Relaxed surfaces of ScFeGe (P-62m)

Miller indices refer to the conventional cell with roughly a = 6.6 Å, c = 4.0 Å. A slab's termination, or an adsorbate's site, needn't be the most stable one. Unless it was free, the lattice is the bulk crystal's, which may come from another functional.

A (11-21) slab (18 Fe, 18 Ge and 18 Sc atoms, net moment 0.2 μB), relaxed in r2SCAN with the first 18 atoms held:
54
Lattice="7.6422 0 0 0.6549 7.6141 0 0 0 28.9485" pbc="T T F"
Ge 3.134 2.129 12.509
Ge 5.907 4.674 12.509
Sc 0.918 3.814 12.701
Sc 4.419 7.027 12.701
Fe 0.984 0.768 13.063
Fe 7.448 6.699 13.063
Sc 5.791 2.018 13.376
Ge 2.076 6.066 13.779
Fe 3.75 4.242 13.911
Ge 0.368 2.382 15.038
Ge 5.892 7.451 15.038
Sc 3.021 1.522 15.23
Sc 6.522 4.735 15.23
Fe 1.908 4.408 15.592
Fe 3.742 6.09 15.592
Sc 0.906 7.34 15.905
Ge 4.179 3.774 16.308
Fe 5.853 1.95 16.44
Ge 1.163 1.616 7.434
Ge 6.587 6.594 7.434
Sc 3.776 0.66 7.716
Sc 7.316 3.908 7.716
Fe 2.575 3.61 8.111
Fe 4.48 5.358 8.111
Sc 1.651 6.528 8.262
Ge 4.869 3.022 8.598
Fe 6.573 1.165 8.716
Ge 1.028 4.453 10.026
Ge 3.773 6.971 10.026
Sc 1.65 1.723 10.173
Sc 6.44 6.118 10.173
Fe 4.689 1.399 10.501
Fe 6.501 3.062 10.501
Sc 3.712 4.283 10.826
Ge 6.947 0.757 11.228
Fe 1.63 6.551 11.371
Ge 2.488 0.078 17.553
Ge 8.006 5.142 17.553
Sc 1.024 2.445 17.775
Sc 5.774 6.803 17.775
Fe 3.991 2.128 18.153
Fe 5.835 3.82 18.153
Sc 3.037 5.019 18.46
Ge 6.299 1.464 18.763
Fe 1.026 7.209 18.947
Ge 2.378 2.872 20.243
Ge 5.232 5.491 20.243
Sc 3.011 0.2 20.278
Sc 7.84 4.631 20.278
Fe 0.305 1.492 20.529
Fe 6.784 7.438 20.529
Sc 5.054 2.82 20.774
Fe 2.923 5.143 21.141
Ge 1.336 6.872 21.495

A (11-20) slab (24 Fe, 24 Ge and 24 Sc atoms), relaxed in r2SCAN with the first 26 atoms held:
72
Lattice="8.0181 0 0 0 11.2613 0 0 0 26.8467" pbc="T T F"
Sc 0 0 11.651
Sc 4.009 0 11.651
Ge 2.005 1.882 12.162
Ge 6.014 1.882 12.162
Ge 0 5.631 12.17
Ge 4.009 5.631 12.17
Ge 2.005 9.379 12.162
Ge 6.014 9.379 12.162
Fe 2.005 4.386 12.877
Fe 6.014 4.386 12.877
Fe 2.005 6.875 12.877
Fe 6.014 6.875 12.877
Fe 2.005 0 13.97
Fe 6.014 0 13.97
Sc 0 2.376 14.04
Sc 4.009 2.376 14.04
Sc 0 8.885 14.04
Sc 4.009 8.885 14.04
Sc 0 5.631 14.91
Sc 4.009 5.631 14.91
Ge 0 0 15.429
Ge 4.009 0 15.429
Ge 2.005 3.749 15.422
Ge 6.014 3.749 15.422
Ge 2.005 7.513 15.422
Ge 6.014 7.513 15.422
Fe 2.005 0 7.614
Fe 6.014 0 7.614
Sc 0 2.255 7.653
Sc 4.009 2.255 7.653
Sc 0 9.006 7.653
Sc 4.009 9.006 7.653
Sc 0 5.631 8.589
Sc 4.009 5.631 8.589
Ge 2.005 3.762 8.802
Ge 6.014 3.762 8.802
Ge 2.005 7.5 8.802
Ge 6.014 7.5 8.802
Ge 0 0 9.041
Ge 4.009 0 9.041
Fe 2.005 1.335 9.576
Fe 6.014 1.335 9.576
Fe 2.005 9.926 9.576
Fe 6.014 9.926 9.576
Fe 2.005 5.631 10.697
Fe 6.014 5.631 10.697
Sc 0 3.234 10.755
Sc 4.009 3.234 10.755
Sc 0 8.028 10.755
Sc 4.009 8.028 10.755
Fe 2.005 1.244 16.146
Fe 6.014 1.244 16.146
Fe 2.005 10.017 16.146
Fe 6.014 10.017 16.146
Fe 2.005 5.631 17.229
Fe 6.014 5.631 17.229
Sc 0 3.284 17.339
Sc 4.009 3.284 17.339
Sc 0 7.977 17.339
Sc 4.009 7.977 17.339
Sc 0 0 18.257
Sc 4.009 0 18.257
Ge 2.005 1.882 18.573
Ge 6.014 1.882 18.573
Ge 2.005 9.379 18.573
Ge 6.014 9.379 18.573
Ge 0 5.631 18.914
Ge 4.009 5.631 18.914
Fe 2.005 4.272 19.159
Fe 6.014 4.272 19.159
Fe 2.005 6.99 19.159
Fe 6.014 6.99 19.159

A (20-21) slab (30 Fe, 30 Ge and 30 Sc atoms, net moment 0.8 μB), relaxed in r2SCAN with the first 28 atoms held:
90
Lattice="10.3343 0 0 4.1132 12.3452 0 0 0 26.4359" pbc="T T F"
Ge 7.727 4.309 11.297
Sc 10.467 4.838 11.27
Ge 9.784 10.482 11.297
Sc 12.524 11.011 11.27
Fe 3.011 3.954 12.064
Fe 5.068 10.127 12.064
Ge 7.727 0.875 12.84
Ge 9.784 7.048 12.84
Sc 5.849 2.948 12.86
Sc 7.906 9.12 12.86
Fe 3.011 1.684 13.084
Fe 5.068 7.857 13.084
Sc 10.467 0.503 13.217
Ge 11.344 3.113 13.227
Sc 12.524 6.676 13.217
Ge 13.4 9.285 13.227
Fe 8.868 3.167 13.348
Fe 10.924 9.339 13.348
Ge 4.617 5.345 13.604
Sc 7.357 5.875 13.577
Ge 6.673 11.518 13.604
Sc 9.413 12.047 13.577
Fe 10.235 4.991 14.372
Fe 12.291 11.163 14.372
Ge 4.617 1.912 15.147
Ge 6.673 8.084 15.147
Sc 2.739 3.984 15.167
Sc 4.795 10.157 15.167
Fe 9.276 1.755 7.808
Ge 5.605 5.026 8.212
Ge 7.633 11.178 8.221
Sc 1.512 0.794 8.294
Sc 3.694 7.002 8.326
Ge 7.15 0.93 8.46
Ge 9.291 7.237 8.517
Sc 8.299 4.638 8.622
Sc 10.324 10.654 8.598
Fe 13.308 11.921 8.622
Fe 11.185 5.773 8.728
Fe 4.714 0.945 8.81
Ge 10.85 3.328 8.824
Fe 6.78 7.174 8.813
Ge 12.891 9.451 8.909
Sc 3.226 3.839 8.984
Sc 5.261 9.968 8.995
Fe 6.105 2.913 9.635
Fe 8.158 9.096 9.676
Sc 8.917 1.903 10.494
Sc 10.982 8.093 10.526
Ge 2.563 6.038 10.579
Ge 4.618 12.176 10.591
Fe 6.15 0.65 10.766
Fe 8.202 6.824 10.782
Ge 4.144 2.114 10.915
Sc 5.292 5.647 10.92
Ge 6.196 8.276 10.936
Sc 7.352 11.822 10.916
Fe 1.648 2.151 10.996
Fe 3.692 8.318 11.024
Fe 10.256 2.751 15.417
Sc 7.353 1.547 15.511
Ge 8.222 4.182 15.522
Sc 9.416 7.702 15.533
Fe 12.295 8.918 15.456
Ge 10.269 10.347 15.52
Fe 5.74 4.209 15.649
Fe 7.782 10.378 15.659
Ge 11.825 6.364 15.85
Ge 9.786 0.241 15.85
Sc 2.221 0.741 15.895
Sc 4.276 6.891 15.945
Fe 7.141 6.003 16.816
Fe 9.195 12.182 16.774
Sc 9.985 4.984 17.448
Sc 12.086 11.197 17.381
Ge 1.509 2.947 17.533
Fe 7.086 3.593 17.624
Fe 9.078 9.812 17.609
Ge 3.582 9.171 17.65
Fe 4.782 11.331 17.659
Sc 4.283 2.386 17.836
Fe 2.664 5.173 17.795
Sc 6.432 8.722 17.814
Ge 7.165 11.407 17.937
Ge 5.115 5.015 17.964
Sc 9.457 1.702 18.102
Ge 6.756 1.173 18.223
Sc 11.639 7.684 18.165
Ge 8.837 7.392 18.252
Fe 3.934 6.96 18.596

A (10-10) slab (12 Fe, 12 Ge and 12 Sc atoms), relaxed in r2SCAN:
36
Lattice="7.6422 0 0 3.4359 6.8263 0 0 0 25.3074" pbc="T T F"
Sc 1.53 0.943 7.597
Sc 7.069 4.356 7.597
Ge 6.574 1.697 7.891
Ge 4.471 5.11 7.891
Fe 4.495 0.415 8.705
Fe 2.392 3.829 8.705
Fe 8.131 2.656 9.749
Fe 6.028 6.069 9.749
Sc 5.112 3.15 9.752
Sc 10.651 6.563 9.752
Ge 2.75 1.694 9.907
Ge 8.289 5.107 9.907
Fe 4.404 0.359 11.135
Fe 2.301 3.772 11.135
Ge 6.577 1.698 11.672
Ge 4.474 5.111 11.672
Sc 1.572 0.968 12.264
Sc 7.111 4.382 12.264
Sc 4.337 2.672 13.039
Sc 9.876 6.085 13.039
Ge 9.348 3.405 13.644
Ge 7.244 6.819 13.644
Fe 7.18 2.07 14.178
Fe 5.077 5.483 14.178
Ge 5.507 3.393 15.409
Ge 11.046 6.806 15.409
Fe 5.351 0.942 15.557
Sc 2.324 1.432 15.554
Fe 3.247 4.356 15.557
Sc 7.863 4.845 15.554
Fe 7.256 2.117 16.603
Fe 5.153 5.53 16.603
Ge 9.332 3.396 17.419
Ge 7.229 6.809 17.419
Sc 4.283 2.639 17.711
Sc 9.822 6.053 17.711

A (21-31) slab (18 Fe, 18 Ge and 18 Sc atoms, net moment 0.6 μB), relaxed in r2SCAN with the first 22 atoms held:
54
Lattice="7.6422 0 0 1.4252 10.2355 0 0 0 25.8894" pbc="T T F"
Sc 7.123 0.761 10.913
Ge 5.892 10.122 10.892
Ge 7.615 6.24 11.213
Fe 7.186 3.8 11.311
Ge 1.701 2.348 11.526
Fe 1.639 8.029 11.512
Fe 5.344 5.436 11.73
Sc 2.316 5.029 11.999
Sc 3.676 10.056 12.586
Ge 3.789 7.274 12.773
Sc 6.445 8.149 12.795
Ge 5.511 3.392 13.094
Fe 5.083 0.952 13.193
Fe 7.178 5.181 13.394
Ge 8.665 9.736 13.407
Fe 3.241 2.589 13.612
Sc 7.855 2.181 13.88
Sc 1.573 7.209 14.468
Ge 1.686 4.427 14.655
Sc 4.342 5.301 14.676
Ge 3.408 0.545 14.976
Fe 4.405 8.34 15.074
Ge 2.879 1.696 7.375
Fe 3.96 9.51 7.747
Ge 5.921 8.033 7.846
Fe 0.646 1.04 8.094
Fe 4.368 3.339 8.085
Sc 5.203 0.367 8.256
Ge 6.625 2.75 8.856
Sc 6.293 5.497 8.9
Sc 1.615 3.516 9.046
Ge 1.932 9.084 9.139
Fe 1.671 6.684 9.542
Ge 3.703 5.225 9.576
Fe 2.35 0.635 9.689
Fe 7.381 8.233 9.8
Sc 4.333 7.891 10.1
Sc 4.382 2.69 10.67
Ge 6.547 6.892 15.239
Fe 5.076 2.397 15.306
Fe 2.59 9.958 15.552
Sc 7.194 9.574 15.737
Sc 7.185 4.478 16.423
Sc 2.282 2.478 16.54
Ge 7.266 1.633 16.557
Fe 2.307 5.467 16.898
Ge 2.782 7.826 16.919
Fe 4.49 9.637 17.154
Ge 4.459 4.103 17.281
Fe 8.095 7.159 17.299
Sc 5.23 6.816 17.624
Sc 4.968 1.478 18.018
Sc 1.637 9.866 18.238
Ge 6.669 9.035 18.459

A (30-31) slab (24 Fe, 24 Ge and 24 Sc atoms, net moment 3.2 μB), relaxed in r2SCAN with the first 29 atoms held:
72
Lattice="6.5197 0 0 -3.2599 13.28 0 0 0 28.508" pbc="T T F"
Ge 0.011 7.262 11.704
Sc 2.752 7.262 11.704
Fe 0.718 4.919 11.981
Sc 5.141 2.623 12.156
Ge 0.004 0.226 12.549
Ge 3.264 4.648 12.559
Fe -1.449 9.077 12.554
Sc 1.881 2.251 12.952
Fe 0.718 13.236 13.127
Ge 0.011 10.893 13.404
Sc 2.752 10.893 13.404
Fe 0.718 8.55 13.681
Sc -1.379 6.254 13.856
Ge 0.004 3.857 14.249
Ge 3.264 8.279 14.259
Fe -1.449 12.708 14.254
Sc 1.881 5.882 14.652
Fe 3.978 3.587 14.827
Ge 3.271 1.244 15.104
Sc 6.012 1.244 15.104
Fe 0.718 12.18 15.381
Sc -1.379 9.885 15.556
Ge 0.004 7.488 15.949
Fe 1.811 3.059 15.954
Ge 3.264 11.91 15.959
Sc 1.881 9.513 16.352
Fe 3.978 7.217 16.527
Sc -0.508 4.874 16.804
Ge 3.271 4.874 16.804
Ge 3.39 2.594 7.502
Sc 5.036 4.68 7.996
Fe 0.94 2.209 8.138
Sc 2.899 0.033 8.287
Ge -3.166 13.155 8.302
Sc 1.966 8.749 8.787
Fe -2.429 10.936 8.818
Fe 5.148 1.75 9.083
Ge 3.201 6.324 9.096
Ge 0.011 10.618 9.08
Sc -1.374 8.281 9.551
Fe 0.778 5.955 9.775
Ge 0.016 3.593 10
Sc 2.786 3.683 9.966
Fe 0.763 1.25 10.315
Sc 1.88 12.274 10.449
Ge 3.28 1.023 10.847
Fe 5.086 5.48 10.78
Ge 3.241 9.852 10.901
Sc -1.378 11.882 11.202
Fe 0.703 9.601 11.408
Fe 3.964 2.54 17.107
Sc 1.878 0.255 17.297
Ge 0.011 2.281 17.596
Ge 0.024 11.115 17.649
Fe 1.824 6.654 17.723
Sc 1.892 13.153 18.094
Fe -2.517 10.893 18.214
Sc -0.484 8.456 18.539
Ge 3.272 8.538 18.5
Fe 4.032 6.179 18.731
Sc 1.877 3.896 18.944
Ge -0.065 5.816 19.41
Fe 1.865 10.354 19.428
Ge 3.191 1.531 19.491
Sc 5.251 3.334 19.725
Fe 0.734 1.204 19.805
Sc -0.424 12.059 20.189
Ge 3.339 12.17 20.331
Fe -2.334 9.875 20.383
Sc 1.775 7.456 20.512
Fe 5.166 0.737 20.698
Ge 0.1 9.512 21.015
